Relaxed structures from a DFT study of a vacancy of Be in BeO (P63mc)

They can include metastable forms and reference structures, such as a clean host or a free molecule. Learned potentials proposed many of the starting structures, and made any amorphous part.

A periodic cell (Be149O150, net moment 2 μB), relaxed in HSE06:
299
Lattice="13.4213 0 0 -6.7107 11.6232 0 0 0 13.0724" pbc="T T T"
Be 5.365 1.544 -0.001
Be 8.05 1.549 -0.001
Be 10.734 1.557 -0.001
Be 4.028 3.861 0
Be 9.399 3.869 -0.001
Be 5.397 6.13 0.026
Be 2.683 6.199 0.001
Be 1.331 8.532 0
Be 3.981 8.584 0.026
Be -0.007 10.849 -0.001
O 5.368 1.549 1.647
O 8.05 1.549 1.648
O -0.001 1.553 1.648
O 2.687 1.554 1.648
O -1.342 3.875 1.648
O 1.344 3.877 1.647
O 4.028 3.875 1.646
O 6.711 3.872 1.648
O -2.682 6.197 1.648
O 0.002 6.2 1.647
O 2.687 6.202 1.647
O 5.371 6.194 1.648
O -1.338 8.525 1.648
O 1.342 8.526 1.646
O 4.023 8.529 1.648
O -2.686 10.848 1.647
O -0.002 10.849 1.647
O 2.682 10.851 1.648
O 10.732 1.554 1.65
O 9.395 3.868 1.65
O 8.059 6.186 1.655
O -4.02 8.522 1.652
O -5.367 10.856 1.652
O 5.36 10.861 1.655
O 6.711 8.524 1.835
Be 1.345 0.783 2.174
Be 4.025 0.773 2.178
Be 6.709 0.774 2.179
Be 9.392 0.779 2.18
Be 12.074 0.788 2.177
Be -0.001 3.101 2.177
Be 2.683 3.098 2.179
Be 5.37 3.095 2.18
Be 8.055 3.096 2.18
Be 10.737 3.1 2.18
Be -1.342 5.424 2.177
Be 1.339 5.423 2.179
Be 4.019 5.413 2.183
Be 6.724 5.415 2.186
Be 9.403 5.414 2.177
Be -2.677 7.749 2.174
Be -0.003 7.749 2.179
Be 2.67 7.749 2.183
Be 5.307 7.714 2.191
Be 8.12 7.709 2.171
Be -4.027 10.074 2.174
Be -1.345 10.074 2.178
Be 1.339 10.078 2.18
Be 4.025 10.091 2.186
Be 6.71 10.153 2.171
O 1.342 0.777 3.825
O 4.026 0.775 3.826
O 6.709 0.775 3.826
O 9.393 0.776 3.827
O 12.078 0.778 3.827
O 0.001 3.101 3.826
O 2.684 3.101 3.826
O 5.368 3.099 3.826
O 8.052 3.099 3.827
O 10.738 3.101 3.828
O -1.341 5.425 3.826
O 1.343 5.425 3.825
O 4.027 5.424 3.825
O 6.71 5.422 3.828
O 9.397 5.422 3.827
O -2.683 7.749 3.825
O 0.001 7.749 3.826
O 5.364 7.747 3.824
O 8.054 7.747 3.823
O 2.684 7.75 3.825
O -4.027 10.074 3.826
O -1.343 10.074 3.826
O 1.341 10.074 3.826
O 4.024 10.075 3.828
O 6.709 10.076 3.823
Be 5.367 1.548 4.359
Be 8.051 1.549 4.359
Be 0 1.552 4.359
Be 2.684 1.55 4.358
Be 10.736 1.552 4.36
Be -1.342 3.875 4.359
Be 1.341 3.874 4.358
Be 4.025 3.87 4.359
Be 6.711 3.869 4.36
Be 9.396 3.873 4.36
Be -2.682 6.199 4.359
Be -0.001 6.199 4.358
Be 2.682 6.198 4.36
Be 5.37 6.188 4.364
Be 8.056 6.191 4.361
Be -4.019 8.528 4.359
Be -1.343 8.524 4.358
Be 1.338 8.526 4.359
Be 4.017 8.531 4.364
Be 6.714 8.526 4.366
Be -2.684 10.849 4.358
Be -0.003 10.849 4.359
Be -5.361 10.854 4.359
Be 2.679 10.852 4.36
Be 5.362 10.856 4.361
O 5.367 1.549 6.004
O 8.051 1.549 6.004
O -0.001 1.551 6.004
O 2.683 1.55 6.004
O 10.736 1.55 6.005
O -1.342 3.875 6.005
O 1.342 3.875 6.004
O 4.026 3.874 6.003
O 6.71 3.873 6.004
O 9.394 3.874 6.005
O -2.684 6.199 6.004
O 0 6.199 6.004
O 2.684 6.199 6.003
O 5.368 6.2 6.003
O 8.053 6.199 6.003
O -4.028 8.523 6.002
O -1.343 8.524 6.004
O 1.341 8.524 6.003
O 4.026 8.524 6.003
O 6.71 8.524 6.001
O -5.37 10.848 6.002
O -2.686 10.848 6.004
O -0.002 10.848 6.004
O 2.682 10.849 6.004
O 5.368 10.849 6.002
Be 1.341 0.775 6.539
Be 4.025 0.774 6.538
Be 6.709 0.775 6.537
Be 9.394 0.776 6.538
Be 12.079 0.777 6.539
Be -0.001 3.1 6.538
Be 2.683 3.098 6.537
Be 5.368 3.098 6.537
Be 8.053 3.099 6.538
Be 10.737 3.1 6.538
Be -1.343 5.424 6.538
Be 1.34 5.424 6.537
Be 4.024 5.423 6.536
Be 6.713 5.422 6.537
Be 9.396 5.424 6.539
Be -2.685 7.748 6.539
Be -0.002 7.749 6.537
Be 2.681 7.749 6.536
Be 5.369 7.75 6.539
Be 8.054 7.749 6.541
Be -4.028 10.073 6.54
Be -1.344 10.073 6.538
Be 1.34 10.075 6.537
Be 4.025 10.077 6.537
Be 6.711 10.076 6.541
O 1.341 0.775 8.182
O 4.025 0.774 8.182
O 6.709 0.774 8.182
O 9.393 0.775 8.182
O 12.078 0.776 8.181
O 0 3.1 8.183
O 2.683 3.1 8.182
O 5.367 3.099 8.182
O 8.052 3.099 8.182
O 10.737 3.1 8.182
O -1.342 5.425 8.183
O 1.342 5.425 8.182
O 4.025 5.423 8.18
O 6.71 5.422 8.178
O 9.395 5.424 8.181
O -2.686 7.748 8.182
O -0.001 7.749 8.182
O 2.682 7.749 8.18
O 5.369 7.75 8.183
O 8.051 7.749 8.182
O -4.029 10.073 8.181
O -1.344 10.073 8.182
O 1.34 10.074 8.182
O 4.024 10.075 8.178
O 6.709 10.073 8.182
Be -0.001 1.549 8.719
Be 2.682 1.548 8.717
Be 5.366 1.548 8.716
Be 8.051 1.549 8.715
Be 10.737 1.55 8.716
Be -1.343 3.875 8.716
Be 1.341 3.874 8.716
Be 4.025 3.872 8.713
Be 6.711 3.873 8.714
Be 9.395 3.875 8.716
Be -2.686 6.2 8.719
Be -0.002 6.199 8.716
Be 2.683 6.199 8.712
Be 5.37 6.194 8.703
Be 8.054 6.2 8.721
Be -4.029 8.523 8.725
Be -1.346 8.523 8.717
Be 1.339 8.525 8.713
Be 4.023 8.529 8.703
Be 6.718 8.529 8.725
Be -5.371 10.847 8.725
Be -2.689 10.846 8.718
Be -0.004 10.848 8.716
Be 5.369 10.849 8.721
Be 2.682 10.85 8.714
O 5.369 6.195 10.35
O 4.023 8.527 10.35
O 5.366 1.549 10.361
O 8.05 1.549 10.36
O -0.002 1.551 10.362
O 2.684 1.551 10.361
O 10.733 1.552 10.359
O -1.343 3.875 10.361
O 1.343 3.876 10.361
O 4.026 3.875 10.36
O 6.709 3.871 10.36
O 9.394 3.871 10.359
O -2.685 6.198 10.362
O 0.001 6.2 10.361
O 2.686 6.201 10.361
O 8.049 6.188 10.355
O -4.026 8.525 10.359
O -1.342 8.524 10.361
O 1.342 8.524 10.36
O 6.708 8.523 10.372
O -5.368 10.849 10.359
O -2.686 10.848 10.362
O -0.002 10.848 10.361
O 2.679 10.85 10.36
O 5.357 10.852 10.355
Be 5.381 7.757 10.816
Be 1.339 0.769 10.9
Be 4.022 0.772 10.894
Be 6.708 0.774 10.893
Be 9.393 0.778 10.892
Be 12.077 0.774 10.898
Be -0.001 3.098 10.894
Be 2.683 3.097 10.892
Be 5.369 3.096 10.892
Be 8.054 3.098 10.892
Be 10.736 3.1 10.894
Be -1.345 5.425 10.894
Be 1.341 5.424 10.892
Be 4.028 5.422 10.882
Be 6.719 5.421 10.889
Be 9.392 5.423 10.898
Be -0.003 7.75 10.892
Be 8.049 7.746 10.95
Be -2.691 7.75 10.9
Be 2.683 7.752 10.882
Be -4.036 10.069 10.899
Be -1.347 10.072 10.894
Be 1.339 10.076 10.892
Be 4.028 10.083 10.889
Be 6.705 10.073 10.95
O 1.349 0.793 12.542
O 4.026 0.774 12.541
O 6.708 0.774 12.54
O 9.389 0.779 12.54
O 12.062 0.802 12.541
O 0.002 3.106 12.54
O 2.688 3.106 12.54
O 5.368 3.096 12.541
O 8.053 3.093 12.54
O 10.737 3.1 12.54
O -1.336 5.424 12.54
O 1.348 5.428 12.541
O 4.032 5.427 12.539
O 6.713 5.41 12.541
O 9.409 5.397 12.541
O -2.666 7.747 12.542
O 0.006 7.75 12.54
O 5.212 7.659 12.481
O 8.14 7.67 12.525
O 2.689 7.753 12.539
O -4.032 10.071 12.541
O -1.344 10.074 12.541
O 1.339 10.076 12.541
O 4.014 10.084 12.541
O 6.685 10.189 12.525
Be -0.001 1.549 13.066
Be 2.682 1.547 13.07
Be -1.342 3.875 13.07
Be 1.342 3.875 13.071
Be 6.718 3.863 13.071
Be -2.686 6.2 13.066
Be 0 6.2 13.071
Be 8.068 6.212 13.061
Be -4.063 8.509 13.058
Be -1.346 8.524 13.07
Be -5.401 10.825 13.058
Be -2.698 10.841 13.068
Be 2.678 10.861 13.071
Be 5.387 10.856 13.061

A periodic cell (Be149O150, charge -1, net moment 1 μB), relaxed in HSE06:
299
Lattice="13.4213 0 0 -6.7107 11.6232 0 0 0 13.0724" pbc="T T T"
O 5.37 1.549 1.649
O 8.05 1.549 1.649
O -0.001 1.552 1.648
O -1.343 3.874 1.648
O 1.342 3.874 1.648
O 6.71 3.871 1.649
O -2.683 6.198 1.648
O -0.001 6.2 1.648
O 2.682 6.198 1.648
O -2.682 10.85 1.649
O -0.001 10.851 1.649
O 2.681 10.85 1.649
O 2.689 1.554 1.651
O 10.731 1.554 1.651
O 4.025 3.868 1.651
O 9.395 3.868 1.651
O 5.363 6.188 1.654
O 8.057 6.188 1.654
O -4.015 8.525 1.654
O -1.337 8.527 1.651
O 1.336 8.527 1.651
O 4.013 8.525 1.654
O -5.362 10.859 1.654
O 5.36 10.859 1.654
O 6.71 8.524 1.838
Be 1.347 0.781 2.172
Be 4.027 0.775 2.176
Be 6.71 0.775 2.177
Be 9.393 0.775 2.176
Be 12.073 0.781 2.172
Be -0.001 3.099 2.175
Be 2.685 3.099 2.178
Be 5.369 3.099 2.176
Be 8.051 3.099 2.176
Be 10.735 3.099 2.178
Be -1.343 5.425 2.175
Be 1.342 5.425 2.175
Be 4.023 5.417 2.172
Be 6.71 5.424 2.171
Be 9.397 5.417 2.172
Be 5.301 7.711 2.16
Be 8.119 7.711 2.16
Be -2.677 7.751 2.172
Be -0.001 7.75 2.178
Be 2.676 7.751 2.172
Be -4.026 10.074 2.171
Be -1.343 10.075 2.176
Be 1.341 10.075 2.176
Be 4.025 10.074 2.171
Be 6.71 10.151 2.16
O 1.342 0.778 3.827
O 4.026 0.776 3.827
O 6.71 0.775 3.827
O 9.393 0.776 3.827
O 12.078 0.778 3.827
O -0.001 3.101 3.826
O 2.683 3.1 3.828
O 5.368 3.099 3.827
O 8.052 3.099 3.827
O 10.737 3.1 3.828
O -1.342 5.424 3.826
O 1.341 5.424 3.826
O 4.024 5.423 3.827
O 6.71 5.422 3.827
O 9.396 5.423 3.827
O -2.682 7.748 3.827
O -0.001 7.748 3.828
O 2.681 7.748 3.827
O 5.365 7.748 3.821
O 8.055 7.748 3.821
O -4.025 10.075 3.827
O -1.342 10.074 3.827
O 1.341 10.074 3.827
O 4.024 10.075 3.827
O 6.71 10.077 3.821
Be -0.001 1.551 4.357
Be 2.684 1.551 4.358
Be 5.368 1.55 4.358
Be 8.052 1.55 4.358
Be 10.736 1.551 4.358
Be -1.342 3.875 4.358
Be 1.341 3.875 4.358
Be 4.025 3.874 4.358
Be 6.71 3.874 4.357
Be 9.395 3.874 4.358
Be -2.684 6.199 4.357
Be -0.001 6.199 4.358
Be 2.683 6.199 4.357
Be 5.368 6.193 4.357
Be 8.052 6.193 4.357
Be -4.021 8.528 4.357
Be -1.342 8.524 4.358
Be 1.341 8.524 4.358
Be 4.02 8.528 4.357
Be 6.71 8.524 4.361
Be -2.684 10.849 4.357
Be -0.001 10.848 4.358
Be 2.683 10.849 4.357
Be -5.363 10.852 4.357
Be 5.362 10.852 4.357
O 2.684 1.55 6.004
O 5.368 1.55 6.004
O 8.052 1.55 6.004
O 10.736 1.55 6.004
O -0.001 1.551 6.004
O -1.343 3.875 6.005
O 1.341 3.875 6.005
O 4.026 3.874 6.004
O 6.71 3.874 6.004
O 9.394 3.874 6.004
O -2.684 6.199 6.004
O -0.001 6.199 6.005
O 2.683 6.199 6.004
O 5.368 6.2 6.002
O 8.052 6.2 6.002
O -4.028 8.523 6.002
O -1.343 8.524 6.004
O 1.341 8.524 6.004
O 4.026 8.523 6.002
O 6.71 8.524 6
O -5.37 10.848 6.002
O -2.685 10.849 6.003
O -0.001 10.849 6.004
O 2.683 10.849 6.003
O 5.369 10.848 6.002
Be 1.341 0.774 6.54
Be 4.025 0.775 6.539
Be 6.71 0.775 6.538
Be 9.395 0.775 6.539
Be 12.079 0.774 6.54
Be -0.001 3.099 6.539
Be 2.684 3.1 6.539
Be 5.368 3.1 6.539
Be 8.052 3.1 6.539
Be 10.736 3.1 6.539
Be -1.343 5.425 6.539
Be 1.342 5.425 6.539
Be 4.026 5.426 6.54
Be 6.71 5.426 6.54
Be 9.394 5.425 6.54
Be -2.686 7.749 6.54
Be -0.001 7.749 6.539
Be 2.685 7.749 6.54
Be 5.369 7.75 6.546
Be 8.051 7.75 6.546
Be -4.028 10.073 6.54
Be -1.343 10.074 6.539
Be 1.342 10.074 6.539
Be 4.027 10.073 6.54
Be 6.71 10.072 6.546
O 1.341 0.776 8.18
O 4.026 0.775 8.181
O 6.71 0.775 8.182
O 9.394 0.775 8.181
O 12.079 0.776 8.18
O -0.001 3.1 8.183
O 2.683 3.1 8.181
O 5.368 3.099 8.181
O 8.052 3.099 8.181
O 10.737 3.1 8.181
O -1.343 5.424 8.183
O 1.341 5.424 8.183
O 4.025 5.424 8.18
O 6.71 5.423 8.178
O 9.395 5.424 8.18
O -2.684 7.748 8.18
O -0.001 7.749 8.181
O 2.683 7.748 8.18
O 5.369 7.75 8.183
O 8.051 7.75 8.183
O -4.026 10.074 8.178
O -1.342 10.074 8.181
O 1.341 10.074 8.181
O 4.025 10.074 8.178
O 6.71 10.072 8.183
Be -0.001 1.547 8.721
Be 2.682 1.549 8.719
Be 10.738 1.549 8.719
Be 5.367 1.55 8.717
Be 8.053 1.55 8.717
Be -1.343 3.874 8.718
Be 1.342 3.874 8.718
Be 4.026 3.877 8.719
Be 6.71 3.878 8.719
Be 9.394 3.877 8.719
Be -2.688 6.201 8.721
Be -0.001 6.2 8.718
Be 2.686 6.201 8.721
Be 5.37 6.203 8.728
Be 8.05 6.203 8.728
Be -4.032 8.524 8.728
Be -1.345 8.523 8.719
Be 1.343 8.523 8.719
Be 4.03 8.524 8.728
Be -5.372 10.845 8.728
Be -2.688 10.847 8.719
Be -0.001 10.848 8.717
Be 2.686 10.847 8.719
Be 5.37 10.845 8.728
Be 6.71 8.524 8.754
O 5.369 1.549 10.36
O 8.051 1.549 10.36
O -0.001 1.55 10.362
O 2.687 1.552 10.358
O 10.733 1.552 10.358
O -1.343 3.875 10.361
O 1.342 3.875 10.361
O 4.026 3.871 10.358
O 6.71 3.869 10.36
O 9.394 3.871 10.358
O -2.685 6.199 10.362
O -0.001 6.2 10.361
O 2.683 6.199 10.362
O 5.369 6.188 10.354
O 8.051 6.188 10.354
O -4.018 8.53 10.354
O -1.34 8.526 10.358
O 1.338 8.526 10.358
O 4.017 8.53 10.354
O 6.71 8.524 10.381
O -0.001 10.85 10.36
O -5.359 10.853 10.354
O -2.68 10.852 10.36
O 2.678 10.852 10.36
O 5.358 10.853 10.354
Be 1.342 0.767 10.903
Be 4.025 0.774 10.894
Be 6.71 0.775 10.893
Be 9.395 0.774 10.894
Be 12.078 0.767 10.903
Be -0.001 3.097 10.896
Be 2.686 3.099 10.895
Be 5.369 3.101 10.894
Be 8.051 3.101 10.894
Be 10.734 3.099 10.895
Be -1.345 5.426 10.896
Be 1.344 5.426 10.896
Be 4.033 5.428 10.903
Be 6.71 5.432 10.899
Be 9.387 5.428 10.903
Be -2.692 7.754 10.903
Be -0.001 7.751 10.895
Be 2.691 7.754 10.903
Be -4.034 10.07 10.899
Be -1.344 10.074 10.894
Be 1.343 10.074 10.894
Be 4.032 10.07 10.899
Be 5.377 7.755 10.967
Be 8.043 7.755 10.967
Be 6.71 10.063 10.967
O 1.36 0.806 12.542
O 4.031 0.777 12.541
O 6.71 0.775 12.54
O 9.389 0.777 12.541
O 12.06 0.806 12.542
O -0.001 3.105 12.541
O 2.684 3.099 12.541
O 5.369 3.095 12.541
O 8.051 3.095 12.541
O 10.736 3.099 12.541
O -1.338 5.422 12.541
O 1.337 5.422 12.541
O 4.008 5.393 12.542
O 6.71 5.415 12.539
O 9.412 5.393 12.542
O -2.649 7.749 12.542
O -0.001 7.75 12.541
O 2.648 7.749 12.542
O 5.236 7.673 12.521
O 8.184 7.673 12.521
O -4.019 10.078 12.539
O -1.339 10.077 12.541
O 1.337 10.077 12.541
O 4.018 10.078 12.539
O 6.71 10.226 12.521
Be -0.001 1.545 13.062
Be 5.368 1.55 13.07
Be 8.052 1.55 13.07
Be 2.685 1.553 13.069
Be 10.735 1.553 13.069
Be -1.344 3.874 13.068
Be 1.342 3.874 13.068
Be 4.024 3.872 13.069
Be 6.71 3.884 13.066
Be 9.396 3.872 13.069
Be -2.69 6.202 13.062
Be -0.001 6.2 13.068
Be 2.688 6.202 13.062
Be 5.366 6.229 13.05
Be 8.054 6.229 13.05
Be -4.052 8.507 13.05
Be -1.34 8.524 13.069
Be 1.338 8.524 13.069
Be 4.051 8.507 13.05
Be -5.396 10.835 13.05
Be -2.693 10.844 13.066
Be -0.001 10.849 13.07
Be 2.692 10.844 13.066
Be 5.395 10.835 13.05

A periodic cell (Be149O150, charge -2), relaxed in HSE06:
299
Lattice="13.4213 0 0 -6.7107 11.6232 0 0 0 13.0724" pbc="T T T"
O 2.688 1.555 1.649
O 5.369 1.551 1.646
O 8.051 1.551 1.646
O 10.732 1.555 1.649
O -1.343 3.876 1.647
O 1.341 3.876 1.647
O 4.026 3.874 1.648
O 6.71 3.873 1.646
O 9.393 3.874 1.648
O -2.684 6.199 1.647
O -0.001 6.199 1.647
O 2.682 6.199 1.647
O 5.366 6.193 1.649
O 8.054 6.193 1.649
O -1.342 8.523 1.647
O 1.34 8.523 1.647
O -2.678 10.85 1.649
O -0.001 10.849 1.648
O 2.677 10.85 1.649
O -0.001 1.551 1.651
O -4.026 8.523 1.651
O 4.024 8.523 1.651
O 6.71 8.497 1.68
O -5.346 10.862 1.68
O 5.345 10.862 1.68
Be 6.71 10.074 2.132
Be 1.343 0.769 2.177
Be 4.023 0.774 2.174
Be 6.71 0.775 2.175
Be 9.397 0.774 2.174
Be 12.077 0.769 2.177
Be -0.001 3.093 2.174
Be 2.684 3.097 2.175
Be 5.368 3.1 2.175
Be 8.052 3.1 2.175
Be 10.736 3.097 2.175
Be -1.344 5.424 2.176
Be 1.343 5.424 2.176
Be 4.028 5.426 2.175
Be 6.71 5.428 2.174
Be 9.392 5.426 2.175
Be -2.691 7.753 2.174
Be -0.001 7.75 2.176
Be 2.689 7.753 2.174
Be 5.374 7.751 2.177
Be 8.046 7.751 2.177
Be -4.032 10.079 2.177
Be -1.345 10.075 2.175
Be 1.344 10.075 2.175
Be 4.03 10.079 2.177
O 1.343 0.781 3.831
O 4.027 0.776 3.824
O 6.71 0.776 3.825
O 9.393 0.776 3.824
O 12.077 0.781 3.831
O -0.001 3.103 3.824
O 2.684 3.102 3.825
O 5.368 3.1 3.825
O 8.052 3.1 3.825
O 10.736 3.102 3.825
O -1.342 5.425 3.825
O 1.341 5.425 3.825
O 4.024 5.423 3.825
O 6.71 5.423 3.825
O 9.396 5.423 3.825
O -2.682 7.747 3.824
O -0.001 7.748 3.825
O 2.68 7.747 3.824
O 5.363 7.745 3.831
O 8.057 7.745 3.831
O -4.021 10.072 3.831
O -1.341 10.073 3.825
O 1.34 10.073 3.825
O 4.02 10.072 3.831
O 6.71 10.074 3.823
Be -0.001 1.549 4.359
Be 2.681 1.548 4.359
Be 5.366 1.549 4.359
Be 8.054 1.549 4.359
Be 10.739 1.548 4.359
Be -1.342 3.873 4.357
Be 1.341 3.873 4.357
Be 4.025 3.875 4.358
Be 6.71 3.877 4.359
Be 9.395 3.875 4.358
Be -2.686 6.2 4.357
Be -0.001 6.199 4.357
Be 2.684 6.2 4.357
Be 5.368 6.202 4.359
Be 8.052 6.202 4.359
Be -4.028 8.525 4.359
Be -1.344 8.524 4.357
Be 1.343 8.524 4.357
Be 4.027 8.525 4.359
Be 6.71 8.531 4.356
Be -5.375 10.845 4.356
Be -2.688 10.847 4.359
Be -0.001 10.848 4.358
Be 2.686 10.847 4.359
Be 5.374 10.845 4.356
O -0.001 1.555 5.997
O 2.687 1.552 6.001
O 5.369 1.551 6.004
O 8.051 1.551 6.004
O 10.732 1.552 6.001
O -1.343 3.876 6.002
O 1.342 3.876 6.002
O 4.026 3.874 6.003
O 6.71 3.874 6.004
O 9.393 3.874 6.003
O -2.684 6.198 6.002
O -0.001 6.199 6.003
O 2.683 6.198 6.002
O 5.368 6.195 6.001
O 8.052 6.195 6.001
O -4.023 8.522 5.997
O -1.342 8.524 6.002
O 1.34 8.524 6.002
O 4.021 8.522 5.997
O 6.71 8.524 6
O -5.369 10.849 6
O -0.001 10.849 6.003
O 5.367 10.849 6
O -2.681 10.851 6.001
O 2.68 10.851 6.001
Be 1.339 0.771 6.544
Be 4.022 0.773 6.543
Be 6.71 0.775 6.54
Be 9.398 0.773 6.543
Be 12.081 0.771 6.544
Be -0.001 3.095 6.541
Be 2.683 3.097 6.541
Be 5.367 3.1 6.54
Be 8.052 3.1 6.54
Be 10.736 3.097 6.541
Be -1.344 5.424 6.539
Be 1.343 5.424 6.539
Be 4.028 5.426 6.541
Be 6.71 5.428 6.543
Be 9.392 5.426 6.541
Be -2.689 7.751 6.541
Be -0.001 7.751 6.539
Be 2.687 7.751 6.541
Be 5.37 7.753 6.544
Be 8.05 7.753 6.544
Be -4.032 10.073 6.544
Be -1.345 10.075 6.541
Be 1.344 10.075 6.541
Be 4.03 10.074 6.544
Be 6.71 10.074 6.567
O 1.34 0.792 8.163
O 4.026 0.775 8.183
O 6.71 0.775 8.182
O 9.394 0.775 8.182
O 12.08 0.792 8.163
O -0.001 3.108 8.18
O 2.684 3.105 8.179
O 5.368 3.1 8.182
O 8.052 3.1 8.182
O 10.736 3.105 8.179
O -1.342 5.425 8.181
O 1.34 5.425 8.181
O 4.022 5.422 8.179
O 6.71 5.424 8.182
O 9.398 5.422 8.179
O -2.678 7.745 8.18
O -0.001 7.748 8.181
O 2.676 7.745 8.18
O 5.352 7.741 8.163
O 8.068 7.741 8.163
O -4.013 10.064 8.163
O -1.338 10.072 8.179
O 1.337 10.072 8.179
O 4.011 10.064 8.163
O 6.71 10.074 8.188
Be -0.001 1.539 8.72
Be 2.672 1.544 8.728
Be 5.364 1.548 8.72
Be 8.056 1.548 8.72
Be 10.748 1.544 8.727
Be -1.342 3.872 8.717
Be 1.34 3.872 8.717
Be 4.023 3.876 8.719
Be 6.71 3.88 8.72
Be 9.397 3.876 8.719
Be -2.687 6.201 8.717
Be -0.001 6.199 8.716
Be 2.685 6.201 8.717
Be 5.368 6.212 8.727
Be 8.052 6.212 8.728
Be -4.037 8.53 8.72
Be -1.346 8.524 8.717
Be 1.344 8.524 8.717
Be 4.035 8.53 8.72
Be -2.696 10.842 8.727
Be -0.001 10.845 8.719
Be 2.695 10.842 8.728
Be 6.71 8.531 8.776
Be -5.376 10.845 8.776
Be 5.374 10.845 8.776
O 6.71 8.349 10.307
O -5.217 10.936 10.307
O 5.216 10.936 10.307
O -0.001 1.558 10.354
O 2.704 1.585 10.362
O 5.373 1.553 10.361
O 8.047 1.553 10.361
O 10.716 1.585 10.362
O -1.342 3.88 10.361
O 1.34 3.88 10.361
O 4.025 3.875 10.362
O 6.71 3.869 10.361
O 9.395 3.875 10.362
O -2.68 6.198 10.361
O -0.001 6.199 10.361
O 2.678 6.197 10.361
O 5.347 6.164 10.362
O 8.073 6.164 10.362
O -4.02 8.52 10.354
O -1.339 8.52 10.361
O 1.337 8.52 10.361
O 4.018 8.52 10.354
O -2.645 10.848 10.362
O -0.001 10.847 10.362
O 2.643 10.848 10.362
Be 1.337 0.728 10.879
Be 12.083 0.729 10.879
Be 4.016 0.77 10.884
Be 6.71 0.774 10.89
Be 9.404 0.77 10.884
Be -0.001 3.083 10.889
Be 2.685 3.099 10.893
Be 5.367 3.1 10.89
Be 8.053 3.1 10.89
Be 10.735 3.099 10.893
Be -1.344 5.424 10.892
Be 1.342 5.424 10.892
Be 4.027 5.424 10.893
Be 6.71 5.435 10.884
Be 9.393 5.424 10.893
Be -0.001 7.75 10.892
Be -2.699 7.757 10.889
Be 2.698 7.757 10.889
Be 5.406 7.776 10.879
Be 8.014 7.776 10.879
Be -4.069 10.094 10.879
Be -1.343 10.075 10.893
Be 1.341 10.075 10.893
Be 4.068 10.093 10.879
O 1.343 0.783 12.545
O 4.027 0.776 12.54
O 6.71 0.775 12.541
O 9.393 0.776 12.54
O 12.077 0.783 12.545
O -0.001 3.103 12.541
O 2.684 3.105 12.544
O 5.367 3.1 12.541
O 8.053 3.1 12.541
O 10.736 3.105 12.544
O -1.341 5.425 12.541
O 1.34 5.425 12.541
O 4.021 5.422 12.544
O 6.71 5.423 12.54
O 9.398 5.422 12.544
O -2.682 7.748 12.541
O -0.001 7.747 12.541
O 2.681 7.748 12.541
O 5.362 7.744 12.545
O 8.058 7.744 12.545
O -4.019 10.071 12.545
O -1.339 10.071 12.544
O 1.337 10.071 12.544
O 4.018 10.071 12.545
O 6.71 10.074 12.727
Be 6.71 8.567 13.041
Be -5.407 10.827 13.041
Be 5.405 10.827 13.041
Be -0.001 1.532 13.06
Be 2.672 1.541 13.063
Be 5.363 1.547 13.066
Be 8.057 1.547 13.066
Be 10.748 1.541 13.063
Be -1.341 3.871 13.067
Be 1.34 3.871 13.067
Be 4.023 3.876 13.07
Be 6.71 3.88 13.066
Be 9.397 3.876 13.069
Be -2.687 6.203 13.067
Be -0.001 6.199 13.069
Be 2.686 6.203 13.067
Be 5.37 6.214 13.063
Be 8.05 6.214 13.063
Be -4.042 8.533 13.06
Be -1.347 8.524 13.067
Be 1.346 8.524 13.067
Be 4.041 8.533 13.06
Be -2.698 10.843 13.063
Be -0.001 10.846 13.069
Be 2.697 10.843 13.063
